Relaxed crystal structures

BaSrTiF6 (P4/nmm), relaxed in r2SCAN+U:
{"group": "P4/nmm", "origin": 2, "cell": {"a": 4.252, "c": 16.428}, "sites": [["Ba", "2c", 0.25, 0.25, 0.0971], ["Sr", "2c", 0.25, 0.25, 0.727], ["Ti", "2c", 0.25, 0.25, 0.464], ["F", "2a", 0.75, 0.25, 0], ["F", "2b", 0.75, 0.25, 0.5], ["F", "2c", 0.25, 0.25, 0.336], ["F", "2c", 0.25, 0.25, 0.5905], ["F", "4f", 0.75, 0.25, 0.1927]]}

BaSrTiF6 (P3m1), relaxed in r2SCAN+U:
{"group": "P3m1", "cell": {"a": 4.063, "c": 9.896}, "sites": [["Ba", "1a", 0, 0, 0], ["Sr", "1b", "1/3", "2/3", 0.3651], ["Ti", "1c", "2/3", "1/3", 0.6712], ["F", "1b", "1/3", "2/3", 0.1082], ["F", "1a", 0, 0, 0.2791], ["F", "1c", "2/3", "1/3", 0.4522], ["F", "1b", "1/3", "2/3", 0.6125], ["F", "1a", 0, 0, 0.7316], ["F", "1c", "2/3", "1/3", 0.8914]]}

BaSrTiF6 (Pc), relaxed in r2SCAN+U:
{"group": "Pc", "cell": {"a": 8.972, "b": 5.88, "c": 5.646, "beta": 108.45}, "sites": [["Ti", "2a", 0, 0.249, 0], ["Ba", "2a", 0.3214, 0.2539, 0.6634], ["Sr", "2a", 0.6814, 0.2507, 0.3598], ["F", "2a", 0.0895, 0.5145, 0.2917], ["F", "2a", 0.899, 0.0341, 0.2103], ["F", "2a", 0.2366, 0.1679, 0.1479], ["F", "2a", 0.7844, 0.3741, 0.813], ["F", "2a", 0.5267, -0.0031, 0.526], ["F", "2a", 0.5052, 0.5071, 0.5072]]}

BaSrTiF6 (Imm2), relaxed in r2SCAN+U:
{"group": "Imm2", "cell": {"a": 4.049, "b": 5.791, "c": 11.989}, "sites": [["Ti", "2a", 0, 0, 0], ["Ba", "2a", 0, 0, 0.3348], ["Sr", "2a", 0, 0, 0.6604], ["F", "4d", 0, 0.2455, 0.1491], ["F", "4d", 0, 0.2819, 0.504], ["F", "4d", 0, 0.2202, 0.8432]]}

BaSrTiF6 (P2/c), relaxed in r2SCAN+U:
{"group": "P2/c", "cell": {"a": 8.435, "b": 5.906, "c": 12.585, "beta": 105.27}, "sites": [["Ti", "4g", 0.2822, 0.248, 0.3913], ["Ba", "2e", 0, 0.7381, 0.25], ["Ba", "2f", 0.5, 0.6897, 0.25], ["Sr", "4g", 0.2024, 0.1967, 0.0777], ["F", "4g", 0.1405, 0.5141, 0.4349], ["F", "4g", 0.5201, 0.3502, 0.3899], ["F", "4g", 0.2709, -0.0057, 0.2648], ["F", "4g", 0.3597, 0.1345, 0.5556], ["F", "4g", 0.0651, 0.0403, 0.4086], ["F", "4g", 0.2243, 0.4517, 0.2335]]}

BaSrTiF6 (P21), relaxed in r2SCAN+U:
{"group": "P2_1", "cell": {"a": 4.225, "b": 5.857, "c": 12.016, "beta": 99.9}, "sites": [["Ba", "2a", 0.1092, 0, 0.2172], ["Sr", "2a", 0.2877, 0.0142, 0.578], ["Ti", "2a", 0.4457, 0.9482, 0.8886], ["F", "2a", 0.0583, 0.4399, 0.1201], ["F", "2a", 0.2046, 0.7629, 0.4087], ["F", "2a", 0.2094, 0.2733, 0.4165], ["F", "2a", 0.3671, 0.7514, 0.7388], ["F", "2a", 0.3869, 0.2271, 0.7705], ["F", "2a", 0.4897, 0.6026, 0.9512]]}

BaSrTiF6 (Aea2), relaxed in r2SCAN+U:
{"group": "Aea2", "cell": {"a": 5.872, "b": 5.875, "c": 17.566}, "sites": [["Ti", "4a", 0, 0, 0], ["Ba", "4a", 0, 0, 0.6697], ["Sr", "4a", 0, 0, 0.3432], ["F", "8b", 0.1707, 0.1702, 0.0841], ["F", "8b", 0.1814, 0.1811, 0.9199], ["F", "8b", 0.2482, 0.2548, 0.2623]]}

BaSrTiF6 (C2/m), relaxed in r2SCAN+U:
{"group": "C2/m", "cell": {"a": 24.189, "b": 4.191, "c": 5.845, "beta": 92.97}, "sites": [["Ti", "4i", 0.0582, 0, 0.1435], ["Ba", "4i", 0.6106, 0, 0.7025], ["Sr", "4i", 0.2117, 0, 0.2391], ["F", "4i", 0.9739, 0, 0.2149], ["F", "4i", 0.1178, 0, 0.4347], ["F", "4i", 0.1315, 0, 0.9677], ["F", "4i", 0.5648, 0, 0.1374], ["F", "4i", 0.706, 0, 0.4867], ["F", "4i", 0.7076, 0, 0.9941]]}

BaSrTiF6 (P21), relaxed in r2SCAN+U:
{"group": "P2_1", "cell": {"a": 4.221, "b": 5.852, "c": 47.131, "beta": 90.02}, "sites": [["Ba", "2a", 0.2528, 0.5, 0.0307], ["Ti", "2a", 0.7566, 0.9532, 0.0534], ["F", "2a", 0.2571, 0.9456, 0.0533], ["F", "2a", 0.7624, 0.6119, 0.0703], ["F", "2a", 0.7489, 0.7562, 0.0157], ["F", "2a", 0.7551, 0.2364, 0.0258], ["Ba", "2a", 0.2543, -0.0026, 0.1334], ["Ti", "2a", 0.7575, 0.4506, 0.1105], ["F", "2a", 0.2582, 0.4429, 0.1105], ["F", "2a", 0.7594, 0.1079, 0.094], ["F", "2a", 0.7509, 0.2539, 0.1482], ["F", "2a", 0.757, 0.7332, 0.1383], ["Ba", "2a", 0.7497, 0.4983, 0.1945], ["Ti", "2a", 0.2453, 0.9516, 0.2178], ["F", "2a", 0.7451, 0.9437, 0.2168], ["F", "2a", 0.2394, 0.6084, 0.2345], ["F", "2a", 0.2534, 0.7558, 0.18], ["F", "2a", 0.2476, 0.2348, 0.1899], ["Ba", "2a", 0.7475, -0.0035, 0.301], ["Ti", "2a", 0.2434, 0.4438, 0.2742], ["F", "2a", 0.7426, 0.4369, 0.2758], ["F", "2a", 0.2396, 0.098, 0.2588], ["F", "2a", 0.2491, 0.2482, 0.3118], ["F", "2a", 0.2441, 0.7232, 0.3039], ["Sr", "2a", 0.2501, 0.5112, 0.3518], ["F", "2a", 0.7488, 0.7604, 0.3495], ["F", "2a", 0.7498, 0.269, 0.3509], ["Sr", "2a", 0.7497, 0.0149, 0.3928], ["F", "2a", 0.2495, 0.7688, 0.3933], ["F", "2a", 0.2497, 0.2597, 0.3938], ["Sr", "2a", 0.2498, 0.5148, 0.4362], ["F", "2a", 0.7498, 0.7607, 0.4358], ["F", "2a", 0.7498, 0.2685, 0.4359], ["Sr", "2a", 0.7499, 0.0148, 0.4785], ["F", "2a", 0.2499, 0.7689, 0.4787], ["F", "2a", 0.2499, 0.2609, 0.4787]]}

BaSrTiF6 (Pbcn), relaxed in r2SCAN+U:
{"group": "Pbcn", "cell": {"a": 5.688, "b": 18.213, "c": 5.757}, "sites": [["Ba", "4c", 0, 0.0781, 0.25], ["Sr", "4c", 0, 0.7506, 0.25], ["Ti", "4c", 0, 0.3907, 0.25], ["F", "8d", 0.2374, 0.3364, 0.0147], ["F", "8d", 0.2387, 0.3237, 0.4908], ["F", "8d", 0.2427, 0.4678, 0.3783]]}

Sr2TiF6 (Cmcm), relaxed in r2SCAN+U:
{"group": "Cmcm", "cell": {"a": 5.606, "b": 16.687, "c": 5.582}, "sites": [["Sr", "4c", 0, 0.0804, 0.25], ["Sr", "4c", 0, 0.7494, 0.25], ["Ti", "4c", 0, 0.4197, 0.25], ["F", "8e", 0.2739, 0, 0], ["F", "16h", 0.2381, 0.3386, 0.0132]]}

BaSrTiF6 (P21/c), relaxed in r2SCAN+U:
{"group": "P2_1/c", "cell": {"a": 16.82, "b": 5.813, "c": 5.706, "beta": 91.27}, "sites": [["Ti", "2a", 0, 0, 0], ["Ti", "2d", 0.5, 0, 0.5], ["Ba", "4e", 0.1554, -0.0018, 0.4939], ["Sr", "4e", 0.3372, -0.0023, 0.016], ["F", "4e", 0.0147, 0.3148, 0.171], ["F", "4e", 0.1224, 0.9663, -0.0014], ["F", "4e", 0.2562, 0.7479, 0.2557], ["F", "4e", 0.2473, 0.2555, 0.2481], ["F", "4e", 0.3958, 0.1462, 0.391], ["F", "4e", 0.4401, 0.7893, 0.7528]]}

Ba2TiF6 (Pbca), relaxed in r2SCAN+U:
{"group": "Pbca", "cell": {"a": 5.683, "b": 16.923, "c": 6.098}, "sites": [["Ba", "8c", 0.0114, 0.1562, 0.4987], ["Ti", "4a", 0, 0, 0], ["F", "8c", 0.0243, 0.1177, 0.0791], ["F", "8c", 0.2344, 0.536, 0.75], ["F", "8c", 0.237, 0.7444, 0.7499]]}

Ba2TiF6 (P21), relaxed in r2SCAN+U:
{"group": "P2_1", "cell": {"a": 4.278, "b": 6.088, "c": 12.257, "beta": 100.24}, "sites": [["Ba", "2a", 0.098, 0, 0.2067], ["Ba", "2a", 0.2929, 0.0184, 0.5848], ["Ti", "2a", 0.4515, 0.9384, 0.8929], ["F", "2a", 0.0519, 0.424, 0.1143], ["F", "2a", 0.1971, 0.7792, 0.3972], ["F", "2a", 0.2029, 0.2662, 0.4077], ["F", "2a", 0.3783, 0.7382, 0.7488], ["F", "2a", 0.4028, 0.228, 0.7892], ["F", "2a", 0.4878, 0.6065, 0.9553]]}

BaSrTiF6 (P21/m), relaxed in r2SCAN+U:
{"group": "P2_1/m", "cell": {"a": 5.902, "b": 4.093, "c": 11.751, "beta": 88.39}, "sites": [["Ti", "2e", 0.8352, 0.25, 0.2443], ["Ba", "2e", 0.2613, 0.75, 0.3993], ["Sr", "2e", 0.2466, 0.75, 0.0873], ["F", "2e", 0.9092, 0.75, 0.2394], ["F", "2e", 0.2101, 0.25, 0.2429], ["F", "2e", 0.9804, 0.25, 0.4191], ["F", "2e", 0.9967, 0.25, 0.0717], ["F", "2e", 0.5592, 0.25, 0.3847], ["F", "2e", 0.5539, 0.25, 0.0996]]}

BaSrTiF6 (C2/m), relaxed in r2SCAN+U:
{"group": "C2/m", "cell": {"a": 14.067, "b": 5.409, "c": 9.848, "beta": 131.67}, "sites": [["Ba", "4i", 0.0777, 0, 0.2908], ["Sr", "4i", 0.3243, 0, 0.9137], ["Ti", "4i", 0.3624, 0, 0.3293], ["F", "4i", 0.1356, 0, 0.078], ["F", "4i", 0.4499, 0, 0.8226], ["F", "8j", 0.1324, 0.2558, 0.8165], ["F", "8j", 0.2028, 0.251, 0.6027]]}
